Relaxed crystal structures

CaCuO2 (Cmmm), relaxed in r2SCAN+U+rVV10:
{"group": "Cmmm", "cell": {"a": 5.41, "b": 11.023, "c": 3.116}, "sites": [["Ca", "4i", 0, 0.1354, 0], ["Cu", "4j", 0, 0.3778, 0.5], ["O", "4f", 0.25, 0.25, 0.5], ["O", "4h", 0.2453, 0, 0.5]]}

CaCu2O3 (Cmmm), relaxed in r2SCAN+U+rVV10:
{"group": "Cmmm", "cell": {"a": 11.416, "b": 3.87, "c": 3.181}, "sites": [["Ca", "2c", 0.5, 0, 0.5], ["Cu", "4g", 0.1665, 0, 0], ["O", "2a", 0, 0, 0], ["O", "4g", 0.3344, 0, 0]]}

CaCu3O4 (P4/mmm), relaxed in r2SCAN+U+rVV10:
{"group": "P4/mmm", "cell": {"a": 5.423, "c": 3.216}, "sites": [["Ca", "1b", 0, 0, 0.5], ["Cu", "1c", 0.5, 0.5, 0], ["Cu", "2f", 0, 0.5, 0], ["O", "4j", 0.2464, 0.2464, 0]]}

CaCu3O4 (Cmmm), relaxed in r2SCAN+U+rVV10:
{"group": "Cmmm", "cell": {"a": 5.425, "b": 10.846, "c": 3.215}, "sites": [["Ca", "2d", 0, 0, 0.5], ["Cu", "2b", 0.5, 0, 0], ["Cu", "4i", 0, 0.251, 0], ["O", "8p", 0.2467, 0.1236, 0]]}

Ca2Cu5O7 (P2/m), relaxed in r2SCAN+U+rVV10:
{"group": "P2/m", "cell": {"a": 6.048, "b": 3.199, "c": 8.598, "beta": 97.87}, "sites": [["Ca", "2n", 0.145, 0.5, 0.2156], ["Cu", "2m", 0.2847, 0, 0.9289], ["Cu", "2m", 0.574, 0, 0.3578], ["Cu", "1c", 0, 0, 0.5], ["O", "1a", 0, 0, 0], ["O", "2m", 0.4282, 0, 0.1439], ["O", "2m", 0.8619, 0, 0.285], ["O", "2m", 0.2846, 0, 0.4258]]}

CaCu4O6 (P-1), relaxed in r2SCAN+U+rVV10:
{"group": "P-1", "cell": {"a": 5.9, "b": 6.445, "c": 7.576, "alpha": 72.75, "beta": 71.39, "gamma": 87.52}, "sites": [["Ca", "1a", 0, 0, 0], ["Ca", "1b", 0, 0, 0.5], ["Cu", "2i", 0.2932, 0.326, 0.0908], ["Cu", "2i", 0.3122, 0.2934, 0.6007], ["Cu", "2i", 0.316, 0.7026, 0.244], ["Cu", "2i", 0.3316, 0.7115, 0.7406], ["O", "2i", 0.0056, 0.7797, 0.3038], ["O", "2i", 0.0232, 0.7789, 0.8005], ["O", "2i", 0.3367, 0.2936, 0.3486], ["O", "2i", 0.3436, 0.2653, 0.8418], ["O", "2i", 0.3567, 0.7155, 0.4878], ["O", "2i", 0.361, 0.6904, 0.9817]]}

Ca3Cu8O11 (P2/m), relaxed in r2SCAN+U+rVV10:
{"group": "P2/m", "cell": {"a": 6.053, "b": 3.204, "c": 13.592, "beta": 100.38}, "sites": [["Ca", "2n", 0.9527, 0.5, 0.1373], ["Ca", "1h", 0.5, 0.5, 0.5], ["Cu", "2m", 0.3168, 0, 0.0453], ["Cu", "2m", 0.5879, 0, 0.2278], ["Cu", "2m", 0.2265, 0, 0.3184], ["Cu", "2m", 0.8647, 0, 0.4088], ["O", "1a", 0, 0, 0], ["O", "2m", 0.6369, 0, 0.0916], ["O", "2m", 0.2671, 0, 0.1815], ["O", "2m", 0.9082, 0, 0.2712], ["O", "2m", 0.5446, 0, 0.3655], ["O", "2m", 0.1856, 0, 0.4554]]}

Ca3Cu8O11 (P2/m), relaxed in r2SCAN+U:
{"group": "P2/m", "cell": {"a": 6.064, "b": 3.247, "c": 13.619, "beta": 100.39}, "sites": [["Ca", "2n", 0.9527, 0.5, 0.1375], ["Ca", "1h", 0.5, 0.5, 0.5], ["Cu", "2m", 0.3166, 0, 0.0453], ["Cu", "2m", 0.588, 0, 0.2278], ["Cu", "2m", 0.2265, 0, 0.3184], ["Cu", "2m", 0.8645, 0, 0.4088], ["O", "1a", 0, 0, 0], ["O", "2m", 0.6367, 0, 0.0915], ["O", "2m", 0.2672, 0, 0.1815], ["O", "2m", 0.9082, 0, 0.2712], ["O", "2m", 0.5445, 0, 0.3655], ["O", "2m", 0.1856, 0, 0.4553]]}

Ca3Cu8O11 (Pmmn), relaxed in r2SCAN+U+rVV10:
{"group": "Pmmn", "origin": 2, "cell": {"a": 3.989, "b": 37.012, "c": 3.346}, "sites": [["Ca", "4e", 0.25, 0.43, 0.163], ["Ca", "2a", 0.25, 0.25, 0.4249], ["Cu", "4e", 0.25, 0.5228, 0.3472], ["Cu", "4e", 0.25, 0.6181, 0.3503], ["Cu", "4e", 0.25, 0.34, 0.2902], ["Cu", "4e", 0.25, 0.7023, 1.0632], ["O", "4e", 0.25, 0.4777, 0.6289], ["O", "4e", 0.25, 0.5703, 0.1355], ["O", "4e", 0.25, 0.3823, 0.6234], ["O", "4e", 0.25, 0.6599, 0.7115], ["O", "4e", 0.25, 0.2976, -0.0392], ["O", "2b", 0.25, 0.75, 0.2784]]}

Ca3Cu8O11 (Ama2), relaxed in r2SCAN+U+rVV10:
{"group": "Ama2", "cell": {"a": 5.537, "b": 23.244, "c": 7.813}, "sites": [["Ca", "4b", 0.25, 0.0841, 0], ["Ca", "4b", 0.25, 0.2501, 0.5024], ["Ca", "4b", 0.25, 0.4183, -0.0155], ["Cu", "4a", 0, 0, 0.7413], ["Cu", "8c", 0.0093, 0.1657, 0.2505], ["Cu", "4b", 0.25, 0.1223, 0.6248], ["Cu", "4b", 0.25, 0.2923, 0.1273], ["Cu", "4b", 0.25, 0.041, 0.3556], ["Cu", "4b", 0.25, 0.2085, 0.8763], ["Cu", "4b", 0.25, 0.3775, 0.3781], ["O", "4a", 0, 0, 0.4713], ["O", "8c", 0.0145, 0.0828, 0.245], ["O", "8c", -0.0006, 0.0804, 0.7546], ["O", "8c", 0.0005, 0.1656, -0.0008], ["O", "8c", -0.0005, 0.1656, 0.5024], ["O", "8c", -0.0005, 0.2499, 0.2518]]}
